Relaxed structures: F-43m ThNiSn(110) on P63mc CdS(11-20)

3 cells of ThNiSn(110) on 2 of CdS(11-20), with [001] along [0001]; the film is strained by +3.6% and +3.3% in the plane and −2.8% along its normal. The learned potential PET-MAD placed the film on the substrate, for up to three pairs of terminations. DFT then relaxed up to 6 Å on each side of the interface, with the rest of the substrate held and the rest of the film rigid, and the same atoms of each slab alone.

The interface (36 Cd, 30 Ni, 36 S, 30 Sn and 30 Th atoms), relaxed in r2SCAN+rVV10:
162
Lattice="6.7608 0 0 0 14.3734 0 0 0 53.76" pbc="T T F"
S 0.743 2.268 7.387
S 4.123 4.918 7.391
S 0.743 9.455 7.387
S 4.123 12.104 7.391
Cd 3.047 2.802 8.005
Cd 6.428 4.382 8.005
Cd 3.047 9.989 8.005
Cd 6.428 11.569 8.005
Cd 6.753 1.165 9.508
Cd 3.371 6.02 9.512
Cd 6.753 8.352 9.508
Cd 3.371 13.207 9.512
S 4.187 1.238 9.608
S 0.806 5.948 9.608
S 4.187 8.425 9.608
S 0.806 13.135 9.608
S 0.809 2.373 11.63
S 4.19 4.813 11.631
S 0.809 9.56 11.63
S 4.19 11.999 11.631
Cd 3.357 2.417 11.701
Cd 6.738 4.767 11.701
Cd 3.357 9.604 11.701
Cd 6.738 11.954 11.701
Cd 0.003 1.198 13.727
S 4.223 1.198 13.727
S 0.842 5.989 13.727
Cd 3.383 5.989 13.727
Cd 0.003 8.384 13.727
S 4.223 8.384 13.727
S 0.842 13.176 13.727
Cd 3.383 13.176 13.727
S 0.842 2.396 15.802
Cd 3.383 2.396 15.802
Cd 0.003 4.791 15.802
S 4.223 4.791 15.802
S 0.842 9.582 15.802
Cd 3.383 9.582 15.802
Cd 0.003 11.978 15.802
S 4.223 11.978 15.802
Cd 0.003 1.198 17.876
S 4.223 1.198 17.876
S 0.842 5.989 17.876
Cd 3.383 5.989 17.876
Cd 0.003 8.384 17.876
S 4.223 8.384 17.876
S 0.842 13.176 17.876
Cd 3.383 13.176 17.876
Cd 3.282 2.393 19.943
S 0.858 9.581 19.89
Cd 3.373 9.646 19.869
Cd 6.732 11.922 19.887
S 4.219 12.02 19.943
S 0.716 2.36 20.038
Cd 0.099 4.809 20.023
S 4.294 4.769 19.963
Cd 0.066 8.186 21.837
S 0.884 13.309 21.757
S 4.279 8.501 21.898
Cd 6.369 1.163 22.005
Cd 3.437 13.248 22.003
S 1.147 5.924 22.117
Cd 3.696 6.04 22.074
S 3.819 1.356 22.184
S 0.623 9.559 23.857
Cd 3.254 9.621 23.901
Cd 0.548 12.061 23.893
S 4.595 11.959 23.957
S 5.15 5.997 24.351
Cd 2.331 1.321 24.474
S 6.427 1.406 24.575
Cd 1.45 6.079 24.772
Th 5.763 8.373 25.926
Th 5.753 3.774 25.984
Ni 3.894 10.976 26.126
Sn 2.055 13.114 26.102
Th 5.426 13.502 26.111
Sn 2.41 3.798 26.196
Ni 3.935 6.086 26.293
Ni 3.959 1.553 26.409
Sn 2.51 8.394 26.36
Sn 5.555 10.892 28.228
Th 2.198 1.3 28.311
Sn 5.565 6.118 28.337
Ni 0.465 8.563 28.321
Ni 0.449 13.329 28.312
Sn 5.621 1.388 28.425
Ni 0.511 3.658 28.357
Th 2.131 6.083 28.423
Th 2.164 10.911 28.383
Ni 3.887 1.321 30.596
Sn 2.173 3.722 30.595
Th 5.542 3.721 30.596
Ni 3.887 6.112 30.596
Sn 2.173 8.513 30.595
Th 5.542 8.512 30.596
Ni 3.887 10.903 30.596
Sn 2.173 13.304 30.595
Th 5.542 13.303 30.596
Th 2.162 1.325 32.845
Sn 5.554 1.326 32.844
Ni 0.506 3.717 32.845
Th 2.162 6.116 32.845
Sn 5.554 6.117 32.844
Ni 0.506 8.508 32.845
Th 2.162 10.908 32.845
Sn 5.554 10.908 32.844
Ni 0.506 13.299 32.845
Ni 3.887 1.321 35.094
Sn 2.173 3.722 35.093
Th 5.542 3.721 35.094
Ni 3.887 6.112 35.094
Sn 2.173 8.513 35.093
Th 5.542 8.512 35.094
Ni 3.887 10.903 35.094
Sn 2.173 13.304 35.093
Th 5.542 13.303 35.094
Th 2.162 1.325 37.343
Sn 5.554 1.326 37.342
Ni 0.506 3.717 37.343
Th 2.162 6.116 37.343
Sn 5.554 6.117 37.342
Ni 0.506 8.508 37.343
Th 2.162 10.908 37.343
Sn 5.554 10.908 37.342
Ni 0.506 13.299 37.343
Ni 3.887 1.321 39.592
Sn 2.173 3.722 39.591
Th 5.542 3.721 39.592
Ni 3.887 6.112 39.592
Sn 2.173 8.513 39.591
Th 5.542 8.512 39.592
Ni 3.887 10.903 39.592
Sn 2.173 13.304 39.591
Th 5.542 13.303 39.592
Th 2.162 1.325 41.841
Sn 5.554 1.326 41.84
Ni 0.506 3.717 41.841
Th 2.162 6.116 41.841
Sn 5.554 6.117 41.84
Ni 0.506 8.508 41.841
Th 2.162 10.908 41.841
Sn 5.554 10.908 41.84
Ni 0.506 13.299 41.841
Ni 3.838 1.325 44.114
Sn 2.204 3.721 44.09
Th 5.565 3.72 44.134
Ni 3.838 6.116 44.114
Sn 2.204 8.513 44.09
Th 5.565 8.511 44.134
Ni 3.838 10.907 44.114
Sn 2.204 13.304 44.09
Th 5.565 13.302 44.134
Ni 0.457 3.712 46.118
Ni 0.457 8.504 46.118
Ni 0.457 13.295 46.118
Th 2.198 1.326 46.251
Th 2.198 6.117 46.251
Th 2.198 10.909 46.251
Sn 5.683 1.325 46.361
Sn 5.683 6.116 46.361
Sn 5.683 10.907 46.361

The strained slab of F-43m ThNiSn(110) alone (30 Ni, 30 Sn and 30 Th atoms), relaxed in r2SCAN+rVV10:
90
Lattice="6.7608 0 0 0 14.3734 0 0 0 33.6" pbc="T T F"
Sn 2.271 3.739 6.649
Sn 2.271 8.53 6.649
Sn 2.271 13.322 6.649
Th 5.538 3.739 6.747
Th 5.538 8.53 6.747
Th 5.538 13.321 6.747
Ni 3.882 1.34 6.966
Ni 3.882 6.131 6.966
Ni 3.882 10.922 6.966
Th 2.132 1.344 8.899
Sn 5.552 1.343 8.945
Ni 0.36 3.74 8.863
Th 2.132 6.135 8.899
Sn 5.552 6.134 8.945
Ni 0.36 8.531 8.863
Th 2.132 10.926 8.899
Sn 5.552 10.925 8.945
Ni 0.36 13.322 8.863
Ni 3.83 1.339 11.178
Sn 2.116 3.74 11.177
Th 5.485 3.739 11.178
Ni 3.83 6.13 11.178
Sn 2.116 8.531 11.177
Th 5.485 8.53 11.178
Ni 3.83 10.921 11.178
Sn 2.116 13.322 11.177
Th 5.485 13.321 11.178
Th 2.105 1.343 13.427
Sn 5.497 1.344 13.426
Ni 0.449 3.735 13.427
Th 2.105 6.135 13.427
Sn 5.497 6.136 13.426
Ni 0.449 8.526 13.427
Th 2.105 10.926 13.427
Sn 5.497 10.927 13.426
Ni 0.449 13.317 13.427
Ni 3.83 1.339 15.676
Sn 2.116 3.74 15.675
Th 5.485 3.739 15.676
Ni 3.83 6.13 15.676
Sn 2.116 8.531 15.675
Th 5.485 8.53 15.676
Ni 3.83 10.921 15.676
Sn 2.116 13.322 15.675
Th 5.485 13.321 15.676
Th 2.105 1.343 17.925
Sn 5.497 1.344 17.924
Ni 0.449 3.735 17.925
Th 2.105 6.135 17.925
Sn 5.497 6.136 17.924
Ni 0.449 8.526 17.925
Th 2.105 10.926 17.925
Sn 5.497 10.927 17.924
Ni 0.449 13.317 17.925
Ni 3.83 1.339 20.174
Sn 2.116 3.74 20.173
Th 5.485 3.739 20.174
Ni 3.83 6.13 20.174
Sn 2.116 8.531 20.173
Th 5.485 8.53 20.174
Ni 3.83 10.921 20.174
Sn 2.116 13.322 20.173
Th 5.485 13.321 20.174
Th 2.105 1.343 22.423
Sn 5.497 1.344 22.422
Ni 0.449 3.735 22.423
Th 2.105 6.135 22.423
Sn 5.497 6.136 22.422
Ni 0.449 8.526 22.423
Th 2.105 10.926 22.423
Sn 5.497 10.927 22.422
Ni 0.449 13.317 22.423
Ni 3.78 1.343 24.696
Sn 2.147 3.74 24.671
Th 5.507 3.738 24.715
Ni 3.78 6.134 24.696
Sn 2.147 8.531 24.671
Th 5.507 8.529 24.715
Ni 3.78 10.925 24.696
Sn 2.147 13.322 24.671
Th 5.507 13.32 24.715
Ni 0.4 3.731 26.7
Ni 0.4 8.522 26.7
Ni 0.4 13.313 26.7
Th 2.141 1.345 26.833
Th 2.141 6.136 26.833
Th 2.141 10.927 26.833
Sn 5.626 1.343 26.942
Sn 5.626 6.134 26.942
Sn 5.626 10.925 26.942
